Relaxed structures: Fm-3m LiBr(110) on P63mc AlN(11-20)

4 cells of LiBr(110) on 3 of AlN(11-20), with [001] along [1-100]; the film is strained by −1.3% and −3.1% in the plane and +1.5% along its normal. The learned potential PET-MAD placed the film on the substrate, for up to three pairs of terminations. DFT then relaxed up to 6 Å on each side of the interface, with the rest of the substrate held and the rest of the film rigid, and the same atoms of each slab alone.

The interface (72 Al, 40 Br, 40 Li and 72 N atoms), relaxed in r2SCAN+rVV10:
224
Lattice="0 5.3721 0 -14.9154 0 0 0 0 50.4" pbc="T T F"
N -11.808 0.896 6.67
N -6.837 0.896 6.67
N -1.865 0.896 6.67
N -14.293 4.478 6.671
N -9.321 4.478 6.671
N -4.349 4.478 6.671
Al -10.046 0.734 6.841
Al -5.074 0.734 6.841
Al -0.102 0.734 6.841
Al -12.53 4.64 6.838
Al -7.559 4.64 6.838
Al -2.587 4.64 6.838
N -14.324 1.79 8.19
Al -12.428 1.804 8.153
N -9.353 1.79 8.19
Al -7.456 1.804 8.153
N -4.381 1.79 8.19
Al -2.484 1.804 8.153
N -11.838 3.582 8.189
Al -9.943 3.568 8.152
N -6.867 3.582 8.189
Al -4.971 3.568 8.152
N -1.895 3.582 8.189
Al 0.001 3.568 8.152
N -11.853 0.905 9.746
N -6.881 0.905 9.746
N -1.909 0.905 9.746
N -14.338 4.468 9.745
N -9.366 4.468 9.745
N -4.395 4.468 9.745
Al -9.953 0.891 9.765
Al -4.981 0.891 9.765
Al -0.009 0.891 9.765
Al -12.438 4.482 9.764
Al -7.466 4.482 9.764
Al -2.494 4.482 9.764
N -14.333 1.79 11.298
Al -12.438 1.794 11.3
N -9.361 1.79 11.298
Al -7.466 1.794 11.3
N -4.39 1.79 11.298
Al -2.494 1.794 11.3
N -11.848 3.582 11.297
Al -9.952 3.579 11.3
N -6.876 3.582 11.297
Al -4.98 3.579 11.3
N -1.904 3.582 11.297
Al -0.009 3.579 11.3
N -11.849 0.895 12.847
Al -9.952 0.895 12.847
N -6.878 0.895 12.847
Al -4.98 0.895 12.847
N -1.906 0.895 12.847
Al -0.008 0.895 12.847
N -14.335 4.477 12.847
Al -12.438 4.477 12.847
N -9.364 4.477 12.847
Al -7.466 4.477 12.847
N -4.392 4.477 12.847
Al -2.494 4.477 12.847
N -14.335 1.791 14.397
Al -12.438 1.791 14.397
N -9.364 1.791 14.397
Al -7.466 1.791 14.397
N -4.392 1.791 14.397
Al -2.494 1.791 14.397
N -11.849 3.581 14.397
Al -9.952 3.581 14.397
N -6.878 3.581 14.397
Al -4.98 3.581 14.397
N -1.906 3.581 14.397
Al -0.008 3.581 14.397
N -11.849 0.895 15.948
Al -9.952 0.895 15.948
N -6.878 0.895 15.948
Al -4.98 0.895 15.948
N -1.906 0.895 15.948
Al -0.008 0.895 15.948
N -14.335 4.477 15.948
Al -12.438 4.477 15.948
N -9.364 4.477 15.948
Al -7.466 4.477 15.948
N -4.392 4.477 15.948
Al -2.494 4.477 15.948
N -14.335 1.791 17.499
Al -12.438 1.791 17.499
N -9.364 1.791 17.499
Al -7.466 1.791 17.499
N -4.392 1.791 17.499
Al -2.494 1.791 17.499
N -11.849 3.581 17.499
Al -9.952 3.581 17.499
N -6.878 3.581 17.499
Al -4.98 3.581 17.499
N -1.906 3.581 17.499
Al -0.008 3.581 17.499
Al -4.981 0.897 19.048
Al -0.01 0.895 19.048
N -14.333 4.479 19.041
N -9.364 4.475 19.049
N -4.388 4.481 19.04
N -11.848 0.896 19.054
Al -9.951 0.895 19.053
N -6.879 0.897 19.054
N -1.907 0.898 19.057
Al -12.434 4.476 19.056
Al -7.467 4.478 19.058
Al -2.491 4.478 19.061
N -14.338 1.784 20.588
Al -12.439 1.79 20.607
N -9.365 1.783 20.602
Al -7.465 1.796 20.606
N -4.396 1.79 20.588
Al -2.499 1.794 20.614
N -11.852 3.586 20.611
Al -9.951 3.577 20.595
N -6.877 3.593 20.617
Al -4.977 3.58 20.57
N -1.905 3.59 20.624
Al -0.007 3.575 20.573
N -14.338 4.489 22.134
N -4.37 4.493 22.126
N -11.845 0.889 22.18
Al -9.944 0.887 22.183
N -6.86 0.903 22.172
Al -4.959 0.897 22.18
N -1.905 0.902 22.181
Al -0.017 0.893 22.172
Al -12.441 4.478 22.196
N -9.355 4.476 22.155
Al -7.459 4.496 22.204
Al -2.484 4.492 22.214
Al -5.044 3.42 23.446
Al -0.12 3.43 23.464
N -14.34 1.81 23.636
N -4.337 1.81 23.642
Al -12.552 1.891 23.593
Al -7.495 1.898 23.613
Al -10.034 3.476 23.567
N -9.314 1.801 23.656
Al -2.543 1.873 23.66
N -11.857 3.569 23.7
N -6.811 3.601 23.712
N -1.891 3.606 23.762
Li -9.629 1.294 25.473
Li -12.033 3.963 25.669
Li -6.978 3.988 25.676
Li -2.08 3.903 25.78
Br -9.456 4.208 25.797
Br -12.206 1.147 26.039
Br -1.994 1.078 25.998
Br -6.765 1.174 25.974
Br -3.945 3.816 27.785
Br -0.122 3.823 27.823
Li -3.837 1.145 27.988
Li -0.181 1.157 28.044
Br -11.454 3.806 28.444
Br -7.516 3.816 28.442
Li -11.441 1.121 28.549
Li -7.52 1.137 28.486
Li -2.039 3.822 29.723
Br -2.031 1.135 29.937
Br -13.342 1.127 30.125
Br -9.477 1.129 30.139
Br -5.627 1.129 30.105
Li -13.324 3.813 30.116
Li -9.483 3.818 30.129
Li -5.669 3.815 30.132
Li -11.35 1.13 32.079
Li -7.622 1.13 32.079
Li -3.893 1.13 32.079
Li -0.164 1.13 32.079
Br -11.35 3.816 32.079
Br -7.622 3.816 32.079
Br -3.893 3.816 32.079
Br -0.164 3.816 32.079
Br -13.215 1.13 34.031
Br -9.486 1.13 34.031
Br -5.757 1.13 34.031
Br -2.028 1.13 34.031
Li -13.215 3.816 34.031
Li -9.486 3.816 34.031
Li -5.757 3.816 34.031
Li -2.028 3.816 34.031
Li -11.35 1.13 35.984
Li -7.622 1.13 35.984
Li -3.893 1.13 35.984
Li -0.164 1.13 35.984
Br -11.35 3.816 35.984
Br -7.622 3.816 35.984
Br -3.893 3.816 35.984
Br -0.164 3.816 35.984
Br -13.215 1.13 37.937
Br -9.486 1.13 37.937
Br -5.757 1.13 37.937
Br -2.028 1.13 37.937
Li -13.215 3.816 37.937
Li -9.486 3.816 37.937
Li -5.757 3.816 37.937
Li -2.028 3.816 37.937
Li -11.35 1.138 39.791
Li -7.621 1.138 39.791
Li -3.893 1.138 39.791
Li -0.164 1.138 39.791
Br -11.35 3.819 39.881
Br -7.621 3.819 39.881
Br -3.892 3.819 39.881
Br -0.164 3.819 39.881
Br -13.212 1.132 41.764
Br -9.483 1.132 41.764
Br -5.755 1.132 41.764
Br -2.026 1.132 41.764
Li -13.202 3.82 41.985
Li -9.474 3.82 41.985
Li -5.745 3.82 41.985
Li -2.016 3.82 41.985
Li -11.347 1.131 43.446
Li -7.618 1.131 43.446
Li -3.889 1.131 43.446
Li -0.16 1.131 43.446
Br -11.341 3.809 43.807
Br -7.612 3.809 43.807
Br -3.884 3.809 43.807
Br -0.155 3.809 43.807

The strained slab of Fm-3m LiBr(110) alone (40 Br and 40 Li atoms), relaxed in r2SCAN+rVV10:
80
Lattice="0 5.3721 0 -14.9154 0 0 0 0 33.6" pbc="T T F"
Br -11.249 3.809 7.071
Li -11.251 1.167 7.438
Br -2.207 1.132 8.941
Br -13.231 1.124 8.954
Br -9.288 1.125 8.995
Li -12.955 3.832 9.024
Li -9.564 3.829 9.12
Li -2.134 3.785 9.307
Li -0.26 1.134 10.756
Li -11.38 1.145 10.903
Br -7.613 3.816 10.913
Br -0.139 3.816 10.86
Li -3.727 1.11 11.016
Br -11.339 3.816 10.986
Br -3.94 3.812 10.976
Li -7.755 1.145 11.092
Br -13.226 1.129 12.849
Br -5.76 1.13 12.832
Li -9.408 3.813 12.845
Li -5.787 3.82 12.828
Li -2.068 3.814 12.834
Br -9.514 1.128 12.91
Br -1.993 1.127 12.888
Li -13.23 3.816 12.929
Li -11.352 1.13 14.801
Li -7.623 1.13 14.801
Li -3.895 1.13 14.801
Li -0.166 1.13 14.801
Br -11.352 3.816 14.801
Br -7.623 3.816 14.801
Br -3.895 3.816 14.801
Br -0.166 3.816 14.801
Br -13.217 1.13 16.754
Br -9.488 1.13 16.754
Br -5.759 1.13 16.754
Br -2.03 1.13 16.754
Li -13.217 3.816 16.754
Li -9.488 3.816 16.754
Li -5.759 3.816 16.754
Li -2.03 3.816 16.754
Li -11.352 1.13 18.707
Li -7.623 1.13 18.707
Li -3.895 1.13 18.707
Li -0.166 1.13 18.707
Br -11.352 3.816 18.707
Br -7.623 3.816 18.707
Br -3.895 3.816 18.707
Br -0.166 3.816 18.707
Br -13.217 1.13 20.659
Br -9.488 1.13 20.659
Br -5.759 1.13 20.659
Br -2.03 1.13 20.659
Li -13.217 3.816 20.659
Li -9.488 3.816 20.659
Li -5.759 3.816 20.659
Li -2.03 3.816 20.659
Li -11.352 1.137 22.514
Li -7.623 1.137 22.514
Li -3.894 1.137 22.514
Li -0.165 1.137 22.514
Br -11.352 3.819 22.603
Br -7.623 3.819 22.603
Br -3.894 3.819 22.603
Br -0.165 3.819 22.603
Br -13.214 1.131 24.487
Br -9.485 1.131 24.487
Br -5.756 1.131 24.487
Br -2.028 1.131 24.487
Li -13.204 3.82 24.708
Li -9.475 3.82 24.708
Li -5.747 3.82 24.708
Li -2.018 3.82 24.708
Li -11.349 1.13 26.169
Li -7.62 1.13 26.169
Li -3.891 1.13 26.169
Li -0.162 1.13 26.169
Br -11.343 3.808 26.529
Br -7.614 3.808 26.529
Br -3.885 3.808 26.529
Br -0.157 3.808 26.529
